Relaxed structures: amorphous LaLuO3 on 4H-SiC

The learned potential PET-MAD made the insulator by melting and quenching. DFT then relaxed each cell, the stacks only partly.

A periodic stack with two interfaces, and hydrogen caps where the channel is cut (C120H24La18Lu18O66Si120), relaxed in r2SCAN:
366
Lattice="9.2284 5.328 0 -9.2284 5.328 0 0 0 45.7294" pbc="T T T"
Si 4.555 2.734 0.038
Si -6.135 5.332 0.007
Si -0.066 5.353 0.004
Si 1.536 2.649 0.49
C -3.062 1.808 0.608
C -0.025 1.781 0.614
C -7.689 4.444 0.604
C -4.622 4.444 0.638
C -1.578 4.461 0.61
C 1.504 4.451 0.642
C 7.681 4.482 0.564
C -0.031 7.134 0.57
C 3.057 7.108 0.582
C -3.113 7.158 0.601
C 4.584 4.485 0.661
C -6.153 7.097 0.71
Si -3.073 1.787 2.489
Si -4.615 4.433 2.505
Si -1.556 4.443 2.493
Si 7.69 4.441 2.473
Si 4.616 4.454 2.519
Si -3.076 7.117 2.49
Si -0.012 7.114 2.477
Si 3.078 7.107 2.483
Si 1.538 9.757 2.491
Si -0.017 1.768 2.553
Si 1.534 4.451 2.567
Si -6.142 7.093 2.587
C -1.538 0.888 3.142
C 1.538 0.888 3.142
C -6.152 3.552 3.142
C -3.076 3.552 3.142
C 0 3.552 3.142
C 3.076 3.552 3.142
C 6.152 3.552 3.142
C -4.614 6.216 3.142
C -1.538 6.216 3.142
C 1.538 6.216 3.142
C 4.614 6.216 3.142
C 0 8.88 3.142
Si -1.538 0.888 5.036
Si 1.538 0.888 5.036
Si -6.152 3.552 5.036
Si -3.076 3.552 5.036
Si 0 3.552 5.036
Si 3.076 3.552 5.036
Si 6.152 3.552 5.036
Si -4.614 6.216 5.036
Si -1.538 6.216 5.036
Si 1.538 6.216 5.036
Si 4.614 6.216 5.036
Si 0 8.88 5.036
C -3.076 1.776 5.666
C 0 1.776 5.666
C 3.076 1.776 5.666
C -7.69 4.44 5.666
C -4.614 4.44 5.666
C -1.538 4.44 5.666
C 1.538 4.44 5.666
C 4.614 4.44 5.666
C 7.69 4.44 5.666
C -3.076 7.104 5.666
C 0 7.104 5.666
C 3.076 7.104 5.666
Si -3.076 1.776 7.554
Si 0 1.776 7.554
Si 3.076 1.776 7.554
Si -7.69 4.44 7.554
Si -4.614 4.44 7.554
Si -1.538 4.44 7.554
Si 1.538 4.44 7.554
Si 4.614 4.44 7.554
Si 7.69 4.44 7.554
Si -3.076 7.104 7.554
Si 0 7.104 7.554
Si 3.076 7.104 7.554
C 0 0 8.178
C -4.614 2.664 8.178
C -1.538 2.664 8.178
C 1.538 2.664 8.178
C 4.614 2.664 8.178
C -6.152 5.328 8.178
C -3.076 5.328 8.178
C 0 5.328 8.178
C 3.076 5.328 8.178
C 6.152 5.328 8.178
C -1.538 7.992 8.178
C 1.538 7.992 8.178
Si 0 0 10.071
Si -4.614 2.664 10.071
Si -1.538 2.664 10.071
Si 1.538 2.664 10.071
Si 4.614 2.664 10.071
Si -6.152 5.328 10.071
Si -3.076 5.328 10.071
Si 0 5.328 10.071
Si 3.076 5.328 10.071
Si 6.152 5.328 10.071
Si -1.538 7.992 10.071
Si 1.538 7.992 10.071
C -3.076 1.776 10.702
C 0 1.776 10.702
C 3.076 1.776 10.702
C -7.69 4.44 10.702
C -4.614 4.44 10.702
C -1.538 4.44 10.702
C 1.538 4.44 10.702
C 4.614 4.44 10.702
C 7.69 4.44 10.702
C -3.076 7.104 10.702
C 0 7.104 10.702
C 3.076 7.104 10.702
H -3.076 1.776 11.772
H 0 1.776 11.772
H 3.076 1.776 11.772
H -7.69 4.44 11.772
H -4.614 4.44 11.772
H -1.538 4.44 11.772
H 1.538 4.44 11.772
H 4.614 4.44 11.772
H 7.69 4.44 11.772
H -3.076 7.104 11.772
H 0 7.104 11.772
H 3.076 7.104 11.772
H -3.076 1.776 15.632
H 0 1.776 15.632
H 3.076 1.776 15.632
H -7.69 4.44 15.632
H -4.614 4.44 15.632
H -1.538 4.44 15.632
H 1.538 4.44 15.632
H 4.614 4.44 15.632
H 7.69 4.44 15.632
H -3.076 7.104 15.632
H 0 7.104 15.632
H 3.076 7.104 15.632
C -3.076 1.776 16.702
C 0 1.776 16.702
C 3.076 1.776 16.702
C -7.69 4.44 16.702
C -4.614 4.44 16.702
C -1.538 4.44 16.702
C 1.538 4.44 16.702
C 4.614 4.44 16.702
C 7.69 4.44 16.702
C -3.076 7.104 16.702
C 0 7.104 16.702
C 3.076 7.104 16.702
Si 0 0 17.333
Si -4.614 2.664 17.333
Si -1.538 2.664 17.333
Si 1.538 2.664 17.333
Si 4.614 2.664 17.333
Si -6.152 5.328 17.333
Si -3.076 5.328 17.333
Si 0 5.328 17.333
Si 3.076 5.328 17.333
Si 6.152 5.328 17.333
Si -1.538 7.992 17.333
Si 1.538 7.992 17.333
C 0 0 19.227
C -4.614 2.664 19.227
C -1.538 2.664 19.227
C 1.538 2.664 19.227
C 4.614 2.664 19.227
C -6.152 5.328 19.227
C -3.076 5.328 19.227
C 0 5.328 19.227
C 3.076 5.328 19.227
C 6.152 5.328 19.227
C -1.538 7.992 19.227
C 1.538 7.992 19.227
Si -3.076 1.776 19.85
Si 0 1.776 19.85
Si 3.076 1.776 19.85
Si -7.69 4.44 19.85
Si -4.614 4.44 19.85
Si -1.538 4.44 19.85
Si 1.538 4.44 19.85
Si 4.614 4.44 19.85
Si 7.69 4.44 19.85
Si -3.076 7.104 19.85
Si 0 7.104 19.85
Si 3.076 7.104 19.85
C -3.076 1.776 21.738
C 0 1.776 21.738
C 3.076 1.776 21.738
C -7.69 4.44 21.738
C -4.614 4.44 21.738
C -1.538 4.44 21.738
C 1.538 4.44 21.738
C 4.614 4.44 21.738
C 7.69 4.44 21.738
C -3.076 7.104 21.738
C 0 7.104 21.738
C 3.076 7.104 21.738
Si -1.538 0.888 22.369
Si 1.538 0.888 22.369
Si -6.152 3.552 22.369
Si -3.076 3.552 22.369
Si 0 3.552 22.369
Si 3.076 3.552 22.369
Si 6.152 3.552 22.369
Si -4.614 6.216 22.369
Si -1.538 6.216 22.369
Si 1.538 6.216 22.369
Si 4.614 6.216 22.369
Si 0 8.88 22.369
C -1.538 0.888 24.262
C 1.538 0.888 24.262
C -6.152 3.552 24.262
C -3.076 3.552 24.262
C 0 3.552 24.262
C 3.076 3.552 24.262
C 6.152 3.552 24.262
C -4.614 6.216 24.262
C -1.538 6.216 24.262
C 1.538 6.216 24.262
C 4.614 6.216 24.262
C 0 8.88 24.262
Si -0.002 1.763 24.925
Si 3.068 1.777 24.9
Si -4.63 4.438 24.866
Si -1.529 4.426 24.876
Si 1.546 4.444 24.898
Si 4.616 4.431 24.89
Si -3.072 7.111 24.857
Si 0.01 7.099 24.902
Si 3.087 7.104 24.887
Si 6.154 7.095 24.912
Si -1.529 9.757 24.902
Si 1.538 9.767 24.902
C 3.12 7.107 26.74
C 0.008 1.74 26.828
C -4.639 4.446 26.808
C -1.516 4.393 26.839
C 1.566 4.439 26.773
C 4.646 4.395 26.758
C -6.16 7.095 26.779
C -3.056 7.09 26.787
C 0.028 7.065 26.779
C 6.161 7.085 26.794
C -1.522 9.713 26.787
C 1.55 9.738 26.771
Si -3.068 5.298 27.041
Si 1.542 2.676 27.414
Si 3.138 5.343 27.355
Si 6.175 5.295 27.381
Si -1.478 7.934 27.431
Si -4.634 7.958 27.415
Si 1.591 7.951 27.408
Si 4.628 7.983 27.448
Si 0.012 10.585 27.431
Si -1.533 2.584 27.527
Si -6.212 5.34 27.459
Si 0.053 5.304 27.45
O 3.309 5.424 28.947
O 1.532 2.746 29.044
O 6.241 5.266 29.007
O -4.557 7.826 29.045
O 1.626 7.895 28.997
O -1.558 2.509 29.148
O -4.521 2.831 29.055
O 0.038 5.201 29.07
O -6.318 5.442 29.088
O -1.479 7.798 29.092
O 0.028 10.431 29.066
Lu 6.131 3.551 30.323
Lu 1.008 1.149 30.38
Lu 0.324 8.587 30.422
La 5.924 7.042 30.524
La 2.269 4.52 30.568
Lu -1.27 5.819 30.616
Lu -5.032 6.19 30.601
O 4.756 4.892 31.348
O -3.09 6.858 31.301
O 2.746 2.109 31.42
O 0.417 6.623 31.577
O -1.46 9.339 31.552
O 1.223 9.922 31.803
O -1.941 4.334 31.932
O 0.14 1.817 32.202
O -5.005 5.048 32.38
O 2.442 4.442 33.086
Lu 8.525 5.097 33.121
O 6.775 6.466 33.109
Lu -1.319 2.921 33.299
Lu -6.622 4.233 33.432
Lu 2.085 2.357 33.46
La 4.89 4.745 33.574
La -3.217 5.8 33.583
O 3.495 7.576 33.597
La 1.322 6.349 33.781
O 4.194 2.432 34.382
O -8.032 5.722 34.42
O -0.869 6.118 34.56
O -2.716 3.724 34.74
O -1.93 9.415 34.741
O 0.347 3.035 34.822
O 1.249 8.363 35.111
Lu -4.517 2.736 35.276
O -5.418 4.751 35.288
O 4.535 5.849 35.737
Lu 0.405 1.292 36.14
La -0.783 7.761 36.229
La -0.97 4.381 36.392
La -4.771 7.069 36.545
Lu -7.037 4.268 36.689
La 6.613 5.23 36.734
O -2.709 6.011 36.742
O -1.476 1.969 36.944
O 1.064 5.902 37.048
O -6.995 6.541 37.121
O -0.065 9.909 37.2
O 3.656 8.146 37.271
Lu 3.221 6.03 37.532
O -3.154 8.55 37.811
O 5.319 5.895 38.581
O 2.782 4.04 38.695
O -0.831 4.237 38.786
O -7.108 4.548 39.05
La -2.084 2.191 39.348
Lu 0.895 5.473 39.329
La -2.601 6.063 39.265
O -0.451 7.226 39.342
Lu 4.789 3.941 39.443
Lu 0.128 9.359 39.464
La 2.036 1.712 39.581
Lu -5.564 3.237 39.625
O 2.708 6.689 39.621
O -4.832 7.09 39.675
O -3.547 3.949 39.812
O -0.382 0.728 39.971
O 0.88 4.791 41.433
O 5.225 4.101 41.504
O -2.414 6.111 41.563
O 6.271 6.957 41.569
O 0.162 9.091 41.6
O -5.665 3.478 41.732
O 2.246 1.621 41.858
La -4.464 7.121 42.395
La -3.172 3.814 42.494
La 7.563 5.183 42.501
La 4.132 6.236 42.462
La -0.347 6.879 42.454
Lu -7.301 4.469 42.767
La 1.224 3.439 43.121
O 0.159 0.106 44.038
O -1.36 2.724 43.998
O -1.637 8.132 43.987
O 1.504 8.05 44.003
O 2.845 5.208 44.085
O -0.005 5.26 44.115
O 5.944 5.407 44.093
O -6.062 5.465 44.134
O -3.189 5.466 44.1
O 4.679 7.952 44.078
O 4.197 2.84 44.204
Si -1.545 2.706 45.626
Si -1.59 8.045 45.624
Si 1.525 8.001 45.643
Si -4.609 2.672 45.7
Si -9.199 5.333 45.668
Si 3.05 5.329 45.706
Si -3.124 5.381 45.711
Si 6.102 5.369 45.709

A periodic stack with two interfaces, and hydrogen caps where the channel is cut (C120H24La18Lu18O66Si120), relaxed in r2SCAN:
366
Lattice="9.2284 5.328 0 -9.2284 5.328 0 0 0 45.676" pbc="T T T"
Si 1.571 2.652 0.047
Si 3.12 5.366 0.003
Si -4.601 7.967 0.023
Si 6.162 5.305 0.375
C -3.072 1.787 0.545
C -1.522 4.434 0.537
C 0.004 1.769 0.611
C -4.606 4.443 0.59
C 1.581 4.441 0.624
C -3.079 7.074 0.645
C -0.006 7.084 0.598
C 3.062 7.127 0.62
C -1.519 9.745 0.628
C 1.534 9.759 0.631
C 4.622 4.428 0.672
C -6.144 7.081 0.65
Si -3.076 1.787 2.526
Si 0.003 1.778 2.5
Si -7.686 4.44 2.503
Si -4.617 4.445 2.484
Si -1.532 4.443 2.462
Si 1.542 4.445 2.502
Si -6.15 7.092 2.514
Si -3.076 7.087 2.506
Si -0.001 7.093 2.485
Si 3.065 7.114 2.497
Si -1.528 9.757 2.547
Si 4.609 4.432 2.562
C -1.538 0.888 3.142
C 1.538 0.888 3.142
C -6.152 3.552 3.142
C -3.076 3.552 3.142
C 0 3.552 3.142
C 3.076 3.552 3.142
C 6.152 3.552 3.142
C -4.614 6.216 3.142
C -1.538 6.216 3.142
C 1.538 6.216 3.142
C 4.614 6.216 3.142
C 0 8.88 3.142
Si -1.538 0.888 5.036
Si 1.538 0.888 5.036
Si -6.152 3.552 5.036
Si -3.076 3.552 5.036
Si 0 3.552 5.036
Si 3.076 3.552 5.036
Si 6.152 3.552 5.036
Si -4.614 6.216 5.036
Si -1.538 6.216 5.036
Si 1.538 6.216 5.036
Si 4.614 6.216 5.036
Si 0 8.88 5.036
C -3.076 1.776 5.666
C 0 1.776 5.666
C 3.076 1.776 5.666
C -7.69 4.44 5.666
C -4.614 4.44 5.666
C -1.538 4.44 5.666
C 1.538 4.44 5.666
C 4.614 4.44 5.666
C 7.69 4.44 5.666
C -3.076 7.104 5.666
C 0 7.104 5.666
C 3.076 7.104 5.666
Si -3.076 1.776 7.554
Si 0 1.776 7.554
Si 3.076 1.776 7.554
Si -7.69 4.44 7.554
Si -4.614 4.44 7.554
Si -1.538 4.44 7.554
Si 1.538 4.44 7.554
Si 4.614 4.44 7.554
Si 7.69 4.44 7.554
Si -3.076 7.104 7.554
Si 0 7.104 7.554
Si 3.076 7.104 7.554
C 0 0 8.178
C -4.614 2.664 8.178
C -1.538 2.664 8.178
C 1.538 2.664 8.178
C 4.614 2.664 8.178
C -6.152 5.328 8.178
C -3.076 5.328 8.178
C 0 5.328 8.178
C 3.076 5.328 8.178
C 6.152 5.328 8.178
C -1.538 7.992 8.178
C 1.538 7.992 8.178
Si 0 0 10.071
Si -4.614 2.664 10.071
Si -1.538 2.664 10.071
Si 1.538 2.664 10.071
Si 4.614 2.664 10.071
Si -6.152 5.328 10.071
Si -3.076 5.328 10.071
Si 0 5.328 10.071
Si 3.076 5.328 10.071
Si 6.152 5.328 10.071
Si -1.538 7.992 10.071
Si 1.538 7.992 10.071
C -3.076 1.776 10.702
C 0 1.776 10.702
C 3.076 1.776 10.702
C -7.69 4.44 10.702
C -4.614 4.44 10.702
C -1.538 4.44 10.702
C 1.538 4.44 10.702
C 4.614 4.44 10.702
C 7.69 4.44 10.702
C -3.076 7.104 10.702
C 0 7.104 10.702
C 3.076 7.104 10.702
H -3.076 1.776 11.772
H 0 1.776 11.772
H 3.076 1.776 11.772
H -7.69 4.44 11.772
H -4.614 4.44 11.772
H -1.538 4.44 11.772
H 1.538 4.44 11.772
H 4.614 4.44 11.772
H 7.69 4.44 11.772
H -3.076 7.104 11.772
H 0 7.104 11.772
H 3.076 7.104 11.772
H -3.076 1.776 15.632
H 0 1.776 15.632
H 3.076 1.776 15.632
H -7.69 4.44 15.632
H -4.614 4.44 15.632
H -1.538 4.44 15.632
H 1.538 4.44 15.632
H 4.614 4.44 15.632
H 7.69 4.44 15.632
H -3.076 7.104 15.632
H 0 7.104 15.632
H 3.076 7.104 15.632
C -3.076 1.776 16.702
C 0 1.776 16.702
C 3.076 1.776 16.702
C -7.69 4.44 16.702
C -4.614 4.44 16.702
C -1.538 4.44 16.702
C 1.538 4.44 16.702
C 4.614 4.44 16.702
C 7.69 4.44 16.702
C -3.076 7.104 16.702
C 0 7.104 16.702
C 3.076 7.104 16.702
Si 0 0 17.333
Si -4.614 2.664 17.333
Si -1.538 2.664 17.333
Si 1.538 2.664 17.333
Si 4.614 2.664 17.333
Si -6.152 5.328 17.333
Si -3.076 5.328 17.333
Si 0 5.328 17.333
Si 3.076 5.328 17.333
Si 6.152 5.328 17.333
Si -1.538 7.992 17.333
Si 1.538 7.992 17.333
C 0 0 19.227
C -4.614 2.664 19.227
C -1.538 2.664 19.227
C 1.538 2.664 19.227
C 4.614 2.664 19.227
C -6.152 5.328 19.227
C -3.076 5.328 19.227
C 0 5.328 19.227
C 3.076 5.328 19.227
C 6.152 5.328 19.227
C -1.538 7.992 19.227
C 1.538 7.992 19.227
Si -3.076 1.776 19.85
Si 0 1.776 19.85
Si 3.076 1.776 19.85
Si -7.69 4.44 19.85
Si -4.614 4.44 19.85
Si -1.538 4.44 19.85
Si 1.538 4.44 19.85
Si 4.614 4.44 19.85
Si 7.69 4.44 19.85
Si -3.076 7.104 19.85
Si 0 7.104 19.85
Si 3.076 7.104 19.85
C -3.076 1.776 21.738
C 0 1.776 21.738
C 3.076 1.776 21.738
C -7.69 4.44 21.738
C -4.614 4.44 21.738
C -1.538 4.44 21.738
C 1.538 4.44 21.738
C 4.614 4.44 21.738
C 7.69 4.44 21.738
C -3.076 7.104 21.738
C 0 7.104 21.738
C 3.076 7.104 21.738
Si -1.538 0.888 22.368
Si 1.538 0.888 22.368
Si -6.152 3.552 22.368
Si -3.076 3.552 22.368
Si 0 3.552 22.368
Si 3.076 3.552 22.368
Si 6.152 3.552 22.368
Si -4.614 6.216 22.368
Si -1.538 6.216 22.368
Si 1.538 6.216 22.368
Si 4.614 6.216 22.368
Si 0 8.88 22.368
C -1.538 0.888 24.262
C 1.538 0.888 24.262
C -6.152 3.552 24.262
C -3.076 3.552 24.262
C 0 3.552 24.262
C 3.076 3.552 24.262
C 6.152 3.552 24.262
C -4.614 6.216 24.262
C -1.538 6.216 24.262
C 1.538 6.216 24.262
C 4.614 6.216 24.262
C 0 8.88 24.262
Si 1.543 4.456 24.832
Si -6.142 7.101 24.834
Si -3.072 1.774 24.915
Si -0.016 1.773 24.854
Si -4.622 4.431 24.89
Si 4.629 4.442 24.91
Si -1.55 4.453 24.922
Si -3.089 7.107 24.911
Si 0.002 7.107 24.921
Si 3.076 7.108 24.907
Si -1.534 9.761 24.936
Si 1.533 9.755 24.899
C 3.069 1.783 26.741
C 1.56 4.465 26.736
C -3.047 1.77 26.807
C -0.027 1.797 26.789
C -4.652 4.425 26.761
C 4.636 4.445 26.797
C -1.557 4.483 26.83
C -3.145 7.107 26.792
C 0.016 7.106 26.817
C 3.07 7.109 26.79
C 1.524 9.77 26.773
Si 1.527 2.687 26.948
C -1.523 9.756 26.861
Si -6.187 5.326 27.355
Si -3.171 5.341 27.44
Si 0.03 5.331 27.424
Si 3.117 5.343 27.4
Si -1.578 7.924 27.43
Si 4.626 7.969 27.399
Si -1.553 2.723 27.482
Si 4.567 2.689 27.489
Si -9.195 5.342 27.469
Si 6.168 5.322 27.482
Si 1.553 8.018 27.497
O 0.262 5.192 29.034
O 3.123 5.288 29.011
O -6.254 5.512 28.97
O -1.689 7.71 29.021
O 4.715 7.92 29.018
O 0.149 0.2 29.077
O 4.261 2.732 29.099
O -1.503 2.798 29.107
O -3.403 5.29 29.055
O 1.637 8.098 29.135
O 6.156 5.299 29.151
La 1.904 1.867 30.254
Lu -2.872 1.839 30.489
La -5.201 4.186 30.513
Lu 4.544 4.416 30.504
La -1.568 5.282 30.451
La -0.94 9.261 30.532
La 1.845 6.297 30.699
O -0.302 7.041 31.223
O 2.644 3.69 31.486
O -3.153 3.775 31.529
O 4.354 6.485 31.5
O -1.395 0.879 31.648
O -6.329 5.906 31.82
O 6.015 3.777 31.973
O -0.36 4.679 32.782
O -0.259 9.162 32.831
O 1.804 6.421 33.203
Lu 7.147 5.281 33.346
La -4.698 7.602 33.261
Lu -0.367 6.998 33.363
Lu 1.583 4.216 33.664
La -7.697 4.939 33.748
O -2.489 6.5 33.784
Lu 3.948 6.69 33.805
La -2.301 3.928 33.885
O 3.861 4.4 34.019
O 6.063 6.992 34.142
O 1.825 2.106 34.334
O 3.246 8.752 34.437
O 8.585 5.596 34.861
O -4.653 7.198 35.542
O -0.407 7.611 35.47
O -0.942 3.214 35.711
O 1.445 4.877 35.768
Lu 0.52 1.737 36.023
O -3.243 4.665 35.991
Lu -2.492 6.862 36.049
O 4.069 6.292 36.128
O -7.732 5.036 36.224
La 3.714 4.006 36.365
La -5.409 5.072 36.479
La 1.854 7.25 36.511
Lu -0.624 9.533 36.559
La -3.072 2.156 36.821
O -2.768 8.936 36.788
Lu -0.143 4.522 37.352
O 7.917 5.917 37.693
O 0.987 2.737 37.929
O -1.501 6.216 37.915
O 3.64 8.344 38.114
O 0.536 8.591 38.104
O -1.876 3.54 38.388
O 1.456 5.935 38.535
O -5.37 6.104 38.616
O 4.146 4.326 38.762
Lu 6.328 4.466 38.774
O 5.787 6.488 39.245
Lu 3.631 6.438 39.319
La -7.143 4.464 39.5
Lu -0.317 7.139 39.493
La 2.697 2.588 39.639
La -0.997 1.904 39.732
La -3.236 4.945 39.67
O -1.716 8.728 40.08
O 1.107 0.939 40.636
O -1.612 6.004 40.979
O 1.18 8.304 41.048
O -2.551 3.292 41.253
O -5.334 4.735 41.306
O 3.641 6.758 41.388
O 0.385 3.537 41.65
O 3.342 2.748 41.75
O 7.786 5.898 41.759
La -0.746 8.929 42.312
La 5.804 6.837 42.377
Lu 0.322 1.56 42.65
Lu -1.361 4.601 42.584
Lu 2.897 8.489 42.559
Lu 2.155 4.216 42.818
Lu -4.87 6.374 42.802
O -1.469 2.61 43.918
O -3.101 5.362 43.92
O 0.219 5.211 43.974
O -6.194 5.272 44.002
O 4.539 8.025 43.994
O 1.423 8.069 44.004
O -0.019 10.608 44.042
O 1.582 2.62 44.088
O 4.592 2.67 44.111
O 3.311 5.396 44.083
O -1.672 7.973 44.06
Si -1.491 2.662 45.572
Si -3.076 5.331 45.574
Si 0.06 5.316 45.599
Si 1.499 7.997 45.62
Si 4.568 8.015 45.625
Si -9.203 5.315 45.663
Si -6.17 5.311 45.651
Si -1.568 7.938 45.656
